Relaxed structures: P-3m1 ZrS2(0001) on R-3 ZnTiO3(0001)

7 cells of ZrS2(0001) on 4 of ZnTiO3(0001), with [41-50] along [1-210]; the film is strained by +4.2% and +4.2% in the plane and −2.3% along its normal. The learned potential PET-MAD placed the film on the substrate, for up to three pairs of terminations. DFT then relaxed up to 6 Å on each side of the interface, with the rest of the substrate held and the rest of the film rigid, and the same atoms of each slab alone.

The interface (96 O, 56 S, 32 Ti, 32 Zn and 28 Zr atoms), relaxed in r2SCAN+rVV10:
244
Lattice="10.1388 0 0 -5.0694 8.7805 0 0 0 53.76" pbc="T T F"
Zn 5.066 -0.001 7.392
Zn 10.135 -0.001 7.392
Zn 2.531 4.39 7.392
Zn 7.6 4.39 7.392
O 3.213 0.046 7.624
O 8.283 0.046 7.624
O 0.966 1.579 7.625
O 6.035 1.579 7.625
O 3.417 2.761 7.625
O 8.487 2.761 7.625
O 0.679 4.436 7.624
O 5.748 4.436 7.624
O -1.569 5.969 7.625
O 3.501 5.969 7.625
O 0.883 7.151 7.625
O 5.952 7.151 7.625
Ti -0.003 2.925 8.45
Ti 5.067 2.925 8.45
Ti -2.537 7.315 8.45
Ti 2.532 7.315 8.45
Ti 2.533 1.462 8.936
Ti 7.602 1.462 8.936
Ti -0.002 5.852 8.936
Ti 5.067 5.852 8.936
O -0.863 1.6 9.803
O 4.207 1.6 9.803
O 1.575 2.839 9.806
O 6.644 2.839 9.806
O -0.716 4.333 9.805
O 4.353 4.333 9.805
O -3.397 5.991 9.803
O 1.672 5.991 9.803
O -0.96 7.23 9.806
O 4.109 7.23 9.806
O -3.251 8.723 9.805
O 1.819 8.723 9.805
Zn 2.534 4.388 10.666
Zn 7.603 4.388 10.666
Zn -0.001 8.778 10.666
Zn 5.069 8.778 10.666
Zn 0 2.926 11.384
Zn 5.069 2.926 11.384
Zn -2.535 7.316 11.384
Zn 2.534 7.316 11.384
O 3.517 0.088 12.226
O 8.586 0.088 12.226
O 0.852 1.301 12.226
O 5.922 1.301 12.226
O 3.235 3.002 12.226
O 8.304 3.002 12.226
O 0.982 4.478 12.226
O 6.052 4.478 12.226
O -1.682 5.691 12.226
O 3.387 5.691 12.226
O 0.7 7.392 12.226
O 5.77 7.392 12.226
Ti 2.535 1.463 13.041
Ti 7.604 1.463 13.041
Ti 0 5.854 13.041
Ti 5.069 5.854 13.041
Ti 0 0 13.602
Ti 5.069 0 13.602
Ti -2.535 4.39 13.602
Ti 2.535 4.39 13.602
O 1.682 0.163 14.418
O 6.752 0.163 14.418
O 4.087 1.375 14.418
O 9.157 1.375 14.418
O 1.835 2.852 14.418
O 6.904 2.852 14.418
O -0.852 4.553 14.418
O 4.217 4.553 14.418
O 1.552 5.766 14.418
O 6.622 5.766 14.418
O -0.7 7.242 14.418
O 4.369 7.242 14.418
Zn 0 2.927 15.25
Zn 5.069 2.927 15.25
Zn -2.535 7.317 15.25
Zn 2.535 7.317 15.25
Zn 2.535 1.463 16.001
Zn 7.604 1.463 16.001
Zn 0 5.854 16.001
Zn 5.069 5.854 16.001
O 0.7 1.538 16.833
O 5.77 1.538 16.833
O -1.552 3.015 16.833
O 3.517 3.015 16.833
O 0.852 4.227 16.833
O 5.922 4.227 16.833
O -1.835 5.929 16.833
O 3.235 5.929 16.833
O -4.087 7.405 16.833
O 0.982 7.405 16.833
O -1.682 8.618 16.833
O 3.387 8.618 16.833
Ti 0 0 17.648
Ti 5.069 0 17.648
Ti -2.535 4.39 17.648
Ti 2.535 4.39 17.648
Ti 0 2.927 18.21
Ti 5.069 2.927 18.21
Ti -2.535 7.317 18.21
Ti 2.535 7.317 18.21
O -0.7 1.389 19.025
O 4.369 1.389 19.025
O 1.682 3.09 19.025
O 6.752 3.09 19.025
O -0.982 4.302 19.025
O 4.087 4.302 19.025
O -3.235 5.779 19.025
O 1.834 5.779 19.025
O -0.852 7.48 19.025
O 4.217 7.48 19.025
O -3.517 8.693 19.025
O 1.552 8.693 19.025
Zn 2.535 1.463 19.87
Zn 7.601 1.462 19.853
Zn 0.003 5.852 19.853
Zn 5.069 5.857 19.852
Zn 0.006 0.005 20.597
Zn 5.062 0.002 20.597
Zn -2.535 4.39 20.574
Zn 2.536 4.383 20.597
O 6.041 1.546 21.437
O 8.478 2.791 21.445
O 5.782 4.433 21.444
O 0.71 4.458 21.437
O -1.587 5.946 21.444
O 5.923 7.166 21.436
O 3.233 0.061 21.456
O 8.32 0.051 21.452
O 0.971 1.56 21.456
O 3.4 2.769 21.456
O 3.489 5.94 21.451
O 0.865 7.18 21.452
Ti 0.014 2.934 22.324
Ti 5.068 2.911 22.323
Ti -2.548 7.325 22.323
Ti 2.535 7.317 22.34
Ti 2.534 1.463 22.818
Ti 7.619 1.454 22.771
Ti 5.054 5.845 22.77
Ti 0.001 5.871 22.77
O -0.876 1.639 23.612
O 4.199 1.583 23.635
O 1.599 2.845 23.635
O 6.647 2.804 23.608
O 4.392 4.329 23.61
O -0.682 4.355 23.608
O -3.431 6.012 23.607
O 1.636 6.019 23.631
O -0.982 7.202 23.611
O 4.108 7.186 23.631
O -3.264 8.742 23.634
O 1.861 8.745 23.632
Zn -2.535 4.391 23.803
Zn 0.018 8.746 24.048
Zn 10.1 0.001 24.05
Zn 2.556 4.423 24.052
S 9.109 0.194 26.48
S 6.138 2.7 26.52
S -0.351 3.948 26.52
S 3.225 5.165 26.48
S -3.256 6.484 26.521
S 0.335 7.774 26.481
S 2.533 1.45 26.565
Zr 8.315 2.302 27.843
Zr 5.449 4.798 27.843
Zr -1.095 6.032 27.844
Zr 2.532 7.305 27.801
Zr 4.695 1.071 27.929
Zr 1.781 3.511 27.929
Zr -3.946 8.549 27.929
S 6.915 0.591 29.211
S 7.602 4.377 29.225
S 1.087 5.675 29.212
S 4.667 6.866 29.211
S 0.332 1.852 29.269
S 3.981 3.156 29.269
S -1.784 8.124 29.27
S 9.05 0.195 32.238
S 2.532 1.449 32.238
S 6.153 2.703 32.238
S -0.365 3.958 32.238
S 3.256 5.212 32.238
S -3.261 6.466 32.238
S 0.36 7.721 32.238
Zr 4.705 1.032 33.612
Zr 8.325 2.287 33.612
Zr 1.808 3.541 33.612
Zr 5.429 4.796 33.612
Zr -1.089 6.05 33.612
Zr 2.532 7.304 33.612
Zr -3.986 8.559 33.612
S 6.875 0.613 34.984
S 0.358 1.867 34.984
S 3.979 3.122 34.984
S 7.6 4.376 34.984
S 1.082 5.631 34.984
S 4.703 6.885 34.984
S -1.815 8.139 34.984
S 9.05 0.195 37.96
S 2.532 1.449 37.96
S 6.153 2.703 37.96
S -0.365 3.958 37.96
S 3.256 5.212 37.96
S -3.261 6.466 37.96
S 0.36 7.721 37.96
Zr 4.705 1.032 39.333
Zr 8.325 2.287 39.333
Zr 1.808 3.541 39.333
Zr 5.429 4.796 39.333
Zr -1.089 6.05 39.333
Zr 2.532 7.304 39.333
Zr -3.986 8.559 39.333
S 6.875 0.613 40.706
S 0.358 1.867 40.706
S 3.979 3.122 40.706
S 7.6 4.376 40.706
S 1.082 5.631 40.706
S 4.703 6.885 40.706
S -1.815 8.139 40.706
S 9.056 0.2 43.646
S 2.538 1.454 43.646
S 6.159 2.708 43.646
S -0.359 3.963 43.646
S 3.262 5.217 43.646
S -3.256 6.471 43.646
S 0.365 7.726 43.646
Zr 4.717 1.029 45.012
Zr 8.338 2.284 45.012
Zr 1.82 3.538 45.012
Zr 5.441 4.792 45.012
Zr -1.077 6.047 45.012
Zr 2.544 7.301 45.012
Zr -3.973 8.556 45.012
S 6.884 0.615 46.381
S 0.366 1.869 46.381
S 3.987 3.123 46.381
S 7.608 4.378 46.381
S 1.09 5.632 46.381
S 4.711 6.886 46.381
S -1.807 8.141 46.381

The strained slab of P-3m1 ZrS2(0001) alone (56 S and 28 Zr atoms), relaxed in r2SCAN+rVV10:
84
Lattice="10.1388 0 0 -5.0694 8.7805 0 0 0 33.6" pbc="T T F"
S 9.052 0.179 6.892
S 2.534 1.433 6.892
S 6.155 2.688 6.892
S -0.362 3.942 6.892
S 3.259 5.196 6.892
S -3.259 6.451 6.892
S 0.362 7.705 6.892
Zr 4.708 1.012 8.26
Zr 8.329 2.266 8.26
Zr 1.811 3.521 8.26
Zr 5.432 4.775 8.26
Zr -1.086 6.029 8.26
Zr 2.535 7.284 8.26
Zr -3.982 8.538 8.26
S 6.879 0.598 9.628
S 0.362 1.852 9.628
S 3.983 3.106 9.628
S 7.604 4.361 9.628
S 1.086 5.615 9.628
S 4.707 6.869 9.628
S -1.811 8.124 9.628
S 9.047 0.186 12.566
S 2.529 1.44 12.566
S 6.15 2.694 12.566
S -0.368 3.949 12.566
S 3.253 5.203 12.566
S -3.264 6.457 12.566
S 0.357 7.712 12.566
Zr 4.702 1.024 13.94
Zr 8.323 2.278 13.94
Zr 1.805 3.532 13.94
Zr 5.426 4.787 13.94
Zr -1.092 6.041 13.94
Zr 2.529 7.295 13.94
Zr -3.989 8.55 13.94
S 6.873 0.604 15.312
S 0.355 1.859 15.312
S 3.976 3.113 15.312
S 7.597 4.367 15.312
S 1.079 5.622 15.312
S 4.7 6.876 15.312
S -1.818 8.13 15.312
S 9.047 0.186 18.287
S 2.529 1.44 18.287
S 6.15 2.694 18.287
S -0.368 3.949 18.287
S 3.253 5.203 18.287
S -3.264 6.457 18.287
S 0.357 7.712 18.287
Zr 4.702 1.024 19.661
Zr 8.323 2.278 19.661
Zr 1.805 3.532 19.661
Zr 5.426 4.787 19.661
Zr -1.092 6.041 19.661
Zr 2.529 7.295 19.661
Zr -3.989 8.55 19.661
S 6.873 0.604 21.033
S 0.355 1.859 21.033
S 3.976 3.113 21.033
S 7.597 4.367 21.033
S 1.079 5.622 21.033
S 4.7 6.876 21.033
S -1.818 8.13 21.033
S 9.053 0.191 23.973
S 2.535 1.445 23.973
S 6.156 2.699 23.973
S -0.362 3.954 23.973
S 3.259 5.208 23.973
S -3.258 6.462 23.973
S 0.363 7.717 23.973
Zr 4.714 1.02 25.34
Zr 8.335 2.275 25.34
Zr 1.817 3.529 25.34
Zr 5.438 4.783 25.34
Zr -1.079 6.038 25.34
Zr 2.542 7.292 25.34
Zr -3.976 8.546 25.34
S 6.881 0.606 26.708
S 0.363 1.86 26.708
S 3.984 3.114 26.708
S 7.605 4.369 26.708
S 1.087 5.623 26.708
S 4.708 6.877 26.708
S -1.809 8.132 26.708
